Relaxed structures from a DFT study of interstitial O near the interface of SiO2 on Si3N4

They can include metastable forms and reference structures, such as a clean host or a free molecule. Learned potentials proposed many of the starting structures, and made any amorphous part.

A periodic cell (H22N162O151Si194, charge -1, net moment 1 μB), relaxed in HSE06:
529
Lattice="11.3 11.3 0 -11.3 11.3 0 0.0291 0.0511 25.4063" pbc="T T T"
O -4.994 10.144 0.147
O 6.305 10.142 0.131
Si 6.868 8.623 0.242
N 1.791 6.471 0.349
Si -4.434 8.623 0.253
Si -8.084 9.728 0.316
Si 3.219 9.724 0.302
O -0.813 10.589 0.334
O 10.499 10.584 0.323
O -2.286 5.898 0.362
N -0.58 7.867 0.437
O -2.299 17.212 0.363
N 1.793 17.775 0.357
N -0.581 19.167 0.437
Si -1.662 2.256 0.695
Si -1.671 13.556 0.703
O 4.999 5.917 0.788
N -7.105 8.369 0.82
N 4.193 8.364 0.812
O 4.998 17.222 0.795
O -0.212 2.951 0.946
N 1.676 9.267 0.866
O -0.222 14.255 0.944
N 1.678 20.565 0.886
Si 1.156 2.026 1.061
N -7.52 11.144 1.094
N 3.782 11.144 1.071
Si 1.148 13.332 1.064
Si -5.167 16.095 1.083
Si 6.13 16.1 1.087
N -2.993 3.101 1.292
Si 3.482 3.835 1.326
Si -5.79 10.909 1.292
Si 5.512 10.912 1.273
N -3.004 14.4 1.299
Si 3.481 15.137 1.331
Si -1.29 6.617 1.416
Si -1.291 17.916 1.415
N -5.033 12.338 1.625
N 6.273 12.34 1.606
O -8.74 13.843 1.674
O 2.555 13.848 1.674
N -6.209 14.813 1.722
N 5.091 14.816 1.722
N -4.673 7.962 1.836
N 6.629 7.963 1.827
N -2.038 12.178 1.839
N 9.267 12.173 1.821
Si -0.681 11.133 1.891
Si 10.624 11.129 1.882
N -0.095 5.51 2.009
Si 1.525 6.136 1.972
N -0.097 16.809 2.007
Si 1.522 17.436 1.979
Si -3.528 12.902 2.084
Si 7.778 12.9 2.07
N 0.682 0.881 2.21
N 0.671 12.19 2.214
N 2.714 4.963 2.335
N 2.715 16.267 2.34
N -4.184 5.284 2.431
Si -6.266 8.415 2.385
Si 5.036 8.42 2.374
N -4.188 16.583 2.428
Si 1.306 9.195 2.565
Si 1.305 20.491 2.584
Si -5.784 13.458 2.725
Si 5.521 13.455 2.715
Si -3.261 3.894 2.805
N -6.094 10.056 2.806
N 5.206 10.061 2.787
Si -3.265 15.197 2.813
N -2.148 7.115 2.899
H -1.025 9.057 2.946
N -0.314 9.773 2.854
Si -7.543 11.02 2.889
Si 3.756 11.026 2.868
N -2.149 18.406 2.899
N -0.316 21.073 2.852
Si -3.903 6.923 2.964
Si -3.904 18.223 2.954
H -1.028 20.36 2.956
N 1.479 7.547 3.074
N 1.472 18.842 3.091
N 7.077 13.845 3.403
N -4.23 13.85 3.415
Si -0.32 4.62 3.465
H 3.621 6.901 3.473
N -8.912 10.18 3.514
N 2.382 10.192 3.486
Si -0.321 15.912 3.46
H 3.619 18.191 3.479
N -6.994 12.566 3.633
N 4.307 12.566 3.612
N 0.874 3.42 3.739
N -1.809 3.85 3.744
N -6.895 7.483 3.694
N 4.41 7.49 3.686
N 0.875 14.72 3.734
N -1.808 15.139 3.742
Si 0.709 1.687 3.827
Si 2.379 4.235 3.846
Si 0.707 12.99 3.832
Si 2.378 15.534 3.848
H -1.566 1.883 4.12
H -1.577 13.14 4.125
N -0.834 1.266 4.437
Si -1.643 6.726 4.539
N -0.825 12.567 4.469
Si -1.648 18.001 4.534
N -0.137 6.001 4.643
N -4.478 7.385 4.584
N 6.829 7.373 4.575
N -0.141 17.285 4.644
N 2.413 5.662 4.723
Si 1.348 6.92 4.723
N 2.41 16.952 4.739
Si 1.343 18.204 4.74
N -9.34 12.431 4.899
N 1.967 12.438 4.882
N 3.43 3.52 4.989
N 3.438 14.818 4.974
N -2.864 5.568 5.102
Si -9.402 10.705 5.104
Si 1.905 10.714 5.084
Si -7.78 13.157 5.107
Si 3.529 13.158 5.094
N -2.872 16.84 5.103
Si -6.059 7.197 5.168
Si 5.248 7.207 5.158
H -3.891 13.759 5.193
H 7.414 13.769 5.192
Si -2.28 4.033 5.461
Si -2.272 15.311 5.465
N 0.358 10.408 5.697
N 0.334 21.694 5.668
Si -0.983 11.6 5.815
Si 10.291 11.584 5.766
N -2.032 19.052 5.848
Si -3.515 6.855 5.927
N -2.032 7.783 5.852
N 8.055 14.024 5.95
Si -3.517 18.134 5.921
Si 3.305 4.985 5.956
N 4.861 5.668 6.019
H 5.62 10.733 5.996
N -3.249 14.004 5.954
Si 3.314 16.265 5.961
N 4.867 16.957 6.017
N 1.869 7.694 6.204
N -8.236 10.119 6.247
N 3.098 10.131 6.187
N 1.865 18.962 6.232
N 8.941 10.646 6.253
N -2.362 10.686 6.291
H -0.475 5.027 6.387
H -5.76 10.661 6.414
H -0.466 16.298 6.389
N 5.084 8.286 6.537
N -6.238 8.266 6.56
N 4.202 12.81 6.641
N -1.146 4.322 6.663
N -7.139 12.821 6.683
N -1.141 15.598 6.669
Si -7.947 8.498 6.815
Si 3.374 8.527 6.784
Si 4.43 11.095 6.768
Si -1.983 9.088 6.908
Si -1.996 20.359 6.891
Si -7.03 11.117 6.971
N -0.569 0.837 7.3
N -0.516 12.134 7.344
N 2.276 5.155 7.362
N -4.304 6.537 7.394
Si 0.411 10.642 7.413
N 2.313 16.411 7.387
Si 5.787 16.54 7.431
Si -5.517 16.563 7.431
N -4.305 17.842 7.392
Si 0.352 21.925 7.378
Si -3.85 13.778 7.541
Si 7.443 13.767 7.532
N -5.257 14.831 7.636
N 6.031 14.814 7.628
Si 1.841 6.783 7.728
N -3.608 9.147 7.724
N 7.708 9.143 7.728
Si -3.336 10.883 7.744
Si 8.001 10.879 7.723
N 6.814 12.127 7.833
Si 1.855 18.039 7.758
Si -4.972 8.118 7.853
Si 6.331 8.133 7.851
N -4.527 12.158 7.908
N -0.535 20.565 7.945
N -0.514 9.284 7.951
N -9.678 11.501 8.142
Si -6.643 13.84 8.085
Si 4.635 13.795 8.115
Si -1.069 3.792 8.248
N 1.678 11.499 8.238
N 0.566 3.153 8.265
N 3.196 7.658 8.294
N 0.573 14.441 8.294
Si -1.049 15.071 8.259
N 3.182 18.953 8.337
Si 0.52 1.488 8.402
N 4.406 10.66 8.436
N -2.388 2.705 8.492
Si 0.545 12.776 8.486
N -2.395 14.004 8.491
Si 1.937 4.06 8.626
N -7.098 10.836 8.696
Si 1.97 15.306 8.662
N 4.902 5.52 8.854
N 0.584 6.938 8.915
N 3.189 14.226 8.931
N -8.057 14.379 8.877
N 4.908 16.806 8.856
N 0.589 18.223 8.929
N -2.464 11.148 9.19
N 8.882 11.159 9.17
Si 5.676 11.626 9.167
Si -5.656 11.667 9.234
Si 0.291 8.599 9.286
Si 2.833 10.767 9.284
Si 0.25 19.873 9.289
Si 4.31 7.002 9.438
Si -8.717 10.959 9.431
N -5.673 8.129 9.466
N 5.638 8.113 9.469
Si 4.318 18.283 9.454
N -1.096 4.859 9.592
Si -1.939 12.75 9.576
Si 9.399 12.755 9.57
N 5.131 13.116 9.644
N -1.061 16.133 9.605
H 5.253 16.217 9.605
H -6.024 16.258 9.608
N -6.228 13.156 9.705
N 1.794 9.454 9.795
N 1.694 20.831 9.858
N -0.218 1.261 9.959
N -0.297 12.549 9.982
H -1.948 4.848 10.131
H -1.914 16.16 10.14
N 1.686 4.833 10.155
Si 0.23 5.754 10.187
N 1.766 16.155 10.152
Si 0.281 17.01 10.203
N -4.867 10.643 10.301
N 6.484 10.623 10.265
Si -7.759 13.598 10.414
Si 3.433 13.444 10.536
N 3.401 11.708 10.602
Si -3.286 11.182 10.677
Si 8.05 11.17 10.658
N -8.902 12.283 10.668
Si -5.444 9.128 10.845
Si 5.894 9.128 10.837
N -0.346 8.771 10.871
N -0.385 19.946 10.88
N 3.844 6.501 11.026
H -2.472 7.168 10.977
N -2.941 12.886 10.956
N 8.439 12.868 10.967
N 3.904 17.778 11.047
H -2.485 18.298 11.04
Si 2.897 5.043 11.342
O 1.801 13.367 11.268
Si 2.991 16.275 11.347
Si 0.643 0.842 11.358
Si 1.224 9.337 11.407
Si 0.503 12.438 11.467
Si 1.177 20.485 11.457
Si -1.302 7.637 11.733
N -7.671 14.791 11.707
N 3.842 14.798 11.676
N -0.136 6.323 11.803
N -0.109 17.522 11.837
Si -1.309 18.8 11.762
O 7.081 8.739 11.912
O -4.263 8.757 11.932
N -6.836 9.155 11.917
N 4.516 9.152 11.918
N 8.724 10.749 12.211
N -2.645 10.802 12.248
N 1.017 10.853 12.155
Si -7.525 7.613 12.322
Si 3.76 7.656 12.307
N -10.367 10.654 12.26
N 2.048 8.104 12.388
N 2.047 19.295 12.401
Si -2.339 12.528 12.497
Si 9.09 12.458 12.47
N -0.507 1.583 12.58
N -0.688 13.002 12.655
O 2.203 5.478 12.761
O 2.273 16.699 12.766
Si 1.146 6.704 12.896
O -5.714 16.027 12.944
Si 1.179 17.879 12.924
Si 7.456 9.938 12.985
Si -3.893 9.958 13.007
N -5.255 11.064 13.041
N 6.116 11.071 13.02
O 5.681 16.045 12.981
Si 4.579 14.844 13.243
N -1.686 8.233 13.298
Si -6.713 10.222 13.316
Si 4.628 10.263 13.281
Si -6.821 14.85 13.251
N -1.677 19.43 13.311
H -1.118 9.045 13.516
O -8.066 11.09 13.521
O 3.286 11.133 13.545
H -1.106 20.243 13.514
O -6.003 13.521 13.598
Si 1.696 10.852 13.72
O 8.071 12.933 13.662
O -3.374 13 13.672
O 5.447 13.558 13.651
N 4.635 7.047 13.752
N -6.625 7.051 13.769
Si -9.627 10.722 13.787
Si -5.254 5.981 13.938
O -3.816 6.782 13.902
Si -5.312 17.264 13.913
O -3.861 18.046 13.886
Si 6.539 12.446 13.952
Si -4.878 12.453 13.964
Si 0.11 1.873 14.121
Si 0.041 13.284 14.149
O 1.17 3.081 14.19
O 1.089 14.5 14.252
O 0.807 6.97 14.472
Si -2.87 7.983 14.509
O 0.915 11.98 14.538
O 0.851 18.148 14.506
Si -2.886 19.226 14.501
O 3.561 3.778 14.613
N 7.596 9.436 14.635
O 1.402 9.539 14.612
O -10.382 11.859 14.615
O 3.587 15.034 14.585
N -3.743 9.466 14.655
O 1.463 20.708 14.672
N -6.466 9.545 14.907
N 4.883 9.558 14.867
O -1.05 2.151 15.188
Si 4.502 7.948 15.219
Si -6.786 7.917 15.251
O -1.101 13.497 15.25
O -5.12 16.473 15.326
Si 2.22 3.304 15.414
O -5.061 5.203 15.358
Si 1.486 8.136 15.392
Si 2.231 14.632 15.406
Si 1.519 19.301 15.446
O -4.961 11.841 15.478
O 6.441 11.824 15.464
Si -5.034 10.2 15.633
Si 6.31 10.19 15.609
O 3.005 7.75 15.766
O 3.041 18.932 15.823
O -2.164 7.801 15.95
O -2.188 19.036 15.945
O -8.894 13.19 16.244
O 2.405 13.205 16.225
O 5.574 7.401 16.338
O 1.507 4.378 16.448
O -5.685 7.423 16.362
O 1.555 15.697 16.494
Si -4.955 6.012 16.742
Si -5.001 17.286 16.712
Si -1.065 1.996 16.785
O -0.799 5.827 16.834
O 0.795 8.316 16.838
Si -1.053 13.294 16.838
O -0.828 17.063 16.846
O 0.822 19.522 16.881
Si -1.987 6.841 17.233
O -5.139 9.978 17.249
O 6.17 9.967 17.227
O -2.538 12.848 17.214
O 8.752 12.848 17.163
Si -2.02 18.08 17.232
O 0.082 0.983 17.278
O 0.096 12.251 17.258
O -3.511 17.423 17.34
Si 0.192 4.68 17.387
O -3.468 6.172 17.364
Si -9.613 12.201 17.366
Si 1.703 12.219 17.352
Si 0.222 15.973 17.419
O -0.749 3.387 17.501
O -9.346 10.576 17.477
O 1.991 10.599 17.477
O -0.671 14.65 17.592
O -5.845 16.426 17.747
O 5.501 16.452 17.775
Si 1.222 9.283 18.076
Si 1.216 20.545 18.089
O -6.611 14.088 18.384
O 4.707 14.107 18.385
Si -5.459 10.773 18.627
Si 5.845 10.773 18.599
Si -3.33 13.096 18.583
Si 7.983 13.088 18.55
O -4.025 14.559 18.61
O 7.296 14.555 18.608
O -1.652 18.809 18.648
O -1.612 7.557 18.652
O -0.186 9.738 18.748
O 4.395 11.475 18.749
O -4.467 12.01 18.739
O 6.848 12.002 18.71
O -9.03 12.865 18.727
O 2.282 12.892 18.712
Si -5.502 15.215 18.739
Si 5.824 15.221 18.749
O -0.209 20.988 18.727
O -6.917 11.458 18.774
O 0.575 5.08 18.889
O 0.589 16.435 18.91
Si -7.47 12.939 19.135
Si 3.842 12.954 19.122
O 2.087 8.398 19.16
O 2.095 19.704 19.194
Si -1.302 8.881 19.55
Si -1.326 20.138 19.537
O -2.26 12.81 19.749
O 9.059 12.791 19.71
O -2.724 9.601 19.793
O 8.561 9.573 19.773
O -5.253 9.837 19.94
O 6.037 9.84 19.918
O 3.826 6.574 20.205
O -5.57 15.932 20.178
O 5.753 15.925 20.195
O 3.842 17.872 20.216
Si 0.727 4.97 20.488
Si 2.489 7.478 20.453
Si 0.737 16.284 20.506
Si 2.508 18.777 20.48
O 1.832 3.813 20.72
O -7.385 13.412 20.675
O 3.917 13.413 20.669
O 1.834 15.116 20.723
Si 7.366 9.84 20.848
O 1.302 6.443 20.898
Si -3.923 9.847 20.869
O 1.323 17.747 20.94
O -0.7 20.041 21.045
Si 4.826 5.622 21.077
O -0.682 8.767 21.057
Si 4.84 16.916 21.086
Si 8.97 12.282 21.241
O -0.653 4.544 21.283
Si -2.339 12.296 21.277
O -0.647 15.853 21.293
Si 3.124 3.247 21.506
O -3.638 11.325 21.523
O 7.664 11.32 21.491
Si 3.128 14.546 21.505
O -1.067 11.373 21.641
O 10.235 11.352 21.614
O 2.849 8.464 21.699
O 2.878 19.762 21.724
O 3.98 4.549 21.955
O -5.511 6.537 21.988
O 5.78 6.54 21.976
O -4.029 8.707 22.015
O 7.258 8.708 22.003
O 8.963 13.699 22.031
O 3.987 15.845 21.958
O -2.344 13.714 22.064
Si -0.467 21.246 22.135
Si -0.462 9.967 22.155
O 1.113 10.273 22.392
O 1.11 21.553 22.369
Si -1.263 3.549 22.453
Si -1.257 14.86 22.465
O -8.646 13.766 22.813
O 2.657 13.766 22.814
Si -4.491 7.403 22.883
Si 6.802 7.402 22.872
O -0.018 2.689 22.994
Si -9.117 9.204 22.971
Si 2.179 9.201 22.962
O -0.014 13.992 22.996
O -3.213 6.485 23.284
O -3.221 17.782 23.272
O -1.173 9.457 23.509
O -1.172 20.749 23.497
Si 1.401 2.944 23.681
O -1.981 4.327 23.682
Si 1.406 14.246 23.683
O -1.964 15.642 23.696
O 1.448 4.621 23.751
O 1.271 8.137 23.789
O 1.451 15.924 23.755
O 1.274 19.445 23.802
O 3.672 6.544 24.012
O 3.672 17.849 24.018
O -8.089 9.828 24.07
O 3.222 9.81 24.055
Si -2.969 5.362 24.439
N -5.191 7.787 24.399
N 6.109 7.782 24.392
Si -2.971 16.669 24.437
Si 2.536 5.504 24.586
Si 2.536 16.808 24.592
H -1.752 1.83 24.727
H -1.765 13.125 24.737
O 1.497 1.889 24.906
O 1.495 13.194 24.91
O -4.378 4.766 25.023
O -4.377 16.062 25.019
Si -6.596 7.166 25.143
Si 4.705 7.162 25.138
Si -1.345 9.267 25.099
Si -1.342 20.564 25.089
O 3.349 4.236 25.184
O 3.351 15.54 25.189
Si 1.072 7.988 25.382
O -2.862 8.878 25.362
O 8.44 8.882 25.351
Si 1.074 19.291 25.393
